Relaxed structures from a DFT study of interstitial H in a stack of amorphous Al2O3 between Mo(110) electrodes

They can include metastable forms and reference structures, such as a clean host or a free molecule. Learned potentials proposed many of the starting structures, and made any amorphous part.

A periodic cell (Al66HMo80O99), relaxed in r2SCAN:
246
Lattice="10.3305 0 0 -0.961 10.8722 0 0.2817 -0.5914 27.2371" pbc="T T T"
Mo 1.254 0.73 0.028
Mo 8.733 4.192 0.027
Mo 3.192 8.197 0.006
Mo 5.463 10.559 0.045
Mo 8.936 1.417 0.059
Mo 3.637 2.811 0.07
Mo 6.1 4.961 0.096
Mo 0.82 6.142 0.052
Mo 8.544 6.853 0.055
Mo 7.022 8.64 2.125
Mo 7.772 0.494 2.188
Mo 5.1 1.178 2.187
Mo 2.482 1.819 2.159
Mo -0.138 2.505 2.197
Mo 7.521 3.171 2.205
Mo 4.881 3.888 2.172
Mo 2.258 4.529 2.183
Mo -0.354 5.173 2.189
Mo 7.296 5.936 2.207
Mo 4.624 6.594 2.203
Mo 1.994 7.227 2.178
Mo -0.635 7.922 2.198
Mo 4.372 9.329 2.15
Mo 1.765 9.967 2.15
Mo -0.865 10.647 2.198
Mo 3.919 0.135 4.396
Mo 1.296 0.778 4.426
Mo 8.969 1.476 4.435
Mo 6.327 2.171 4.405
Mo 3.675 2.841 4.423
Mo 1.051 3.49 4.393
Mo 8.733 4.2 4.421
Mo 6.084 4.877 4.423
Mo 3.445 5.545 4.407
Mo 0.808 6.224 4.404
Mo 8.478 6.929 4.373
Mo 5.827 7.617 4.408
Mo 3.197 8.288 4.417
Mo 0.575 8.946 4.413
Mo 8.238 9.643 4.424
Mo 5.604 10.321 4.397
Mo 5.158 1.119 6.621
Mo -0.132 2.5 6.65
Mo -0.367 5.195 6.577
Mo 7.26 5.887 6.605
Mo 4.653 6.62 6.625
Mo 2.003 7.258 6.645
Mo -0.625 7.941 6.615
Mo 7.022 8.653 6.624
Mo 4.389 9.305 6.643
Mo -0.874 10.662 6.626
Mo 7.781 0.479 6.665
Mo 2.491 1.826 6.67
Mo 7.569 3.202 6.657
Mo 4.907 3.853 6.685
Mo 2.254 4.562 6.663
Mo 1.762 9.956 6.667
Mo 8.503 6.874 8.625
Mo 3.901 0.107 8.82
Mo 9.173 1.471 8.807
Mo 3.766 2.749 8.812
Mo 8.777 4.223 8.834
Mo 3.367 5.457 8.761
Mo 5.777 7.579 8.751
Mo 0.508 8.993 8.789
Mo 1.363 0.754 8.898
Mo 6.285 2.103 8.925
Mo 5.99 4.943 8.88
Mo 0.647 6.297 8.941
Mo 3.157 8.124 8.858
Mo 5.651 10.393 8.918
Mo 1.002 3.672 8.957
Mo 8.261 9.62 8.962
O 7.191 3.699 9.976
O 2.822 3.975 10.24
O 9.771 3 10.275
H 0.748 5.082 10.254
O 1.368 7.792 10.389
O 4.39 7.741 10.737
O 3.977 -0.233 11.017
O 1.194 1.017 11.023
Al 8.323 7.731 11.03
Al 7.807 0.54 11.066
Al 4.983 1.39 11.147
Al 9.476 10.448 11.144
O 5.546 4.97 11.201
Al 4.439 9.503 11.157
Al 5.356 6.601 11.648
Al 6.946 3.975 11.742
O 3.48 1.956 11.942
O 7.974 2.205 11.908
Al 2.623 3.448 11.907
Al 2.545 0.353 11.994
O 8.552 4.716 12.143
O 6.968 7.25 12.059
Al 0.824 8.035 12.08
Al 9.586 3.199 12.176
O 0.482 9.742 12.183
O 9.073 -0.099 12.302
O 9.545 7.317 12.368
O 0.979 3.634 12.547
O 5.896 1.025 12.735
O 4.052 9.415 12.934
O 6.292 3.512 13.377
O 3.271 4.168 13.406
Al 8.989 5.894 13.36
O 4.907 6.907 13.359
O 1.861 7.603 13.512
Al 7.397 2.086 13.63
O 3.009 0.215 13.756
Al 4.814 0.159 13.826
Al 6.614 7.39 13.818
Al 3.608 8.003 13.836
O 9.046 2.888 13.998
Al 7.922 10.363 13.998
Al 1.591 4.329 14.194
Al 4.779 3.728 14.28
O 0.145 5.585 14.258
O 7.009 8.953 14.268
O 7.638 6.122 14.519
O 7.755 0.706 14.716
O 10.441 -0.295 14.908
Al 1.17 6.816 15.043
Al 1.898 -0.125 15.082
O 4.597 2.219 15.165
O 1.029 3.126 15.296
O 5.186 5.103 15.35
O 2.391 5.592 15.366
O 4.394 10.434 15.352
O 3.806 7.866 15.589
Al 9.567 3.27 15.69
O 1.668 9.335 15.874
Al 3.929 6.133 16.034
Al 6.931 -0.094 16.136
Al 6.833 5.35 16.138
O 7.903 3.837 16.241
O 2.074 1.14 16.285
Al 9.877 -0.032 16.606
Al 3.747 1.632 16.569
Al 3.52 9.454 16.636
O 0.444 7.083 16.655
O 7.462 9.899 16.707
O 9.758 1.741 16.889
O 6.728 6.896 17.022
Al 1.374 2.707 17.093
O 0.204 4.153 17.249
O 6.79 1.247 17.304
Al 0.846 8.664 17.384
O 4.247 0.278 17.547
Al 6.986 2.971 17.629
Al 6.722 8.519 17.632
O 5.2 9.531 17.551
O -0.277 10.016 17.594
O 3.146 2.904 17.698
O 6.012 4.407 17.698
O 4.021 6.198 17.737
Al 0.392 5.735 17.904
O 2.607 8.669 18.087
Al 5.71 0.324 18.638
Al 9.52 1.929 18.681
O 8.272 3.154 18.912
Al 5.296 5.535 18.867
O 1.727 6.194 18.991
Al 3.246 7.193 18.993
O 0.848 2.339 19.079
O 9.371 0.273 19.196
O 9.516 5.948 19.162
O 0.351 8.428 19.187
O 5.54 2.154 19.266
Al 3.961 2.949 19.274
O 7.341 8.56 19.312
Al -0.561 9.945 19.443
Al 2.195 9.652 19.638
Al 8.377 4.761 19.689
O 4.939 7.168 19.75
O 3.963 4.61 19.85
O 3.749 10.298 19.942
O 1.876 -0.067 20.039
O 6.922 0.288 20.052
O 6.706 5.273 20.073
Al 0.799 7.034 20.306
Al 7.391 10.136 20.372
Al 1.566 1.61 20.52
Al 6.44 7.621 20.631
O 2.351 8.161 20.588
O 3.231 2.127 20.697
Al 6.499 1.877 20.89
O 9.031 9.833 21.153
O 9.11 4.585 21.345
Al 3.218 5.033 21.422
Al 4.731 10.084 21.394
O 8.1 2.04 21.5
O 6.276 9.178 21.467
O 5.63 3.302 21.632
O -0.358 7.463 21.623
O 1.906 6.138 21.675
Al 6.167 4.988 21.923
O 0.562 2.041 21.968
O 7.276 6.626 21.973
Al 9.339 2.988 22.117
O 4.601 5.861 22.145
O 5.4 0.858 22.161
Al 8.984 6.154 22.152
Al 4.187 2.431 22.258
Al 2.631 7.723 22.363
O 3.894 8.968 22.503
O 2.928 3.743 22.585
Al -0.465 9.07 22.583
O 1.368 -0.281 23.433
O 1.215 8.308 23.489
O 8.388 8.878 23.644
Al 0.67 1.319 23.663
O 9.257 3.496 23.802
O 6.157 4.732 23.773
O 8.924 6.151 23.896
O 4.372 2.178 24.027
Al 4.772 5.986 23.959
O 5.841 7.417 24.025
O 5.747 10.237 23.99
Al 5.486 0.716 24.075
O 9.284 0.95 24.059
O 3.314 7.142 24.075
Al 7.588 7.322 24.143
Al 4.606 8.785 24.2
Al 7.479 10.282 24.244
Al 2.366 3.94 24.28
O 1.158 5.3 24.452
O 6.715 1.969 24.713
O 1.47 2.485 24.719
Al 1.503 9.815 24.71
O 3.305 10.253 24.698
Al 5.47 3.424 24.86
O 3.896 4.667 24.913
Al 9.737 4.878 24.907
Al 1.66 7.023 24.879
Al 8.458 2.357 24.971
O 7.748 7.434 25.946
O 4.924 8.472 26.029
O 7.51 10.153 26.002
Mo 4.153 -0.361 27.087
Mo 1.278 2.806 27.058
Mo 3.754 4.994 27.12
Mo 0.868 8.386 27.143
Mo 6.561 1.705 27.164
Mo 6.095 7.046 27.204
Mo 8.6 8.945 27.222
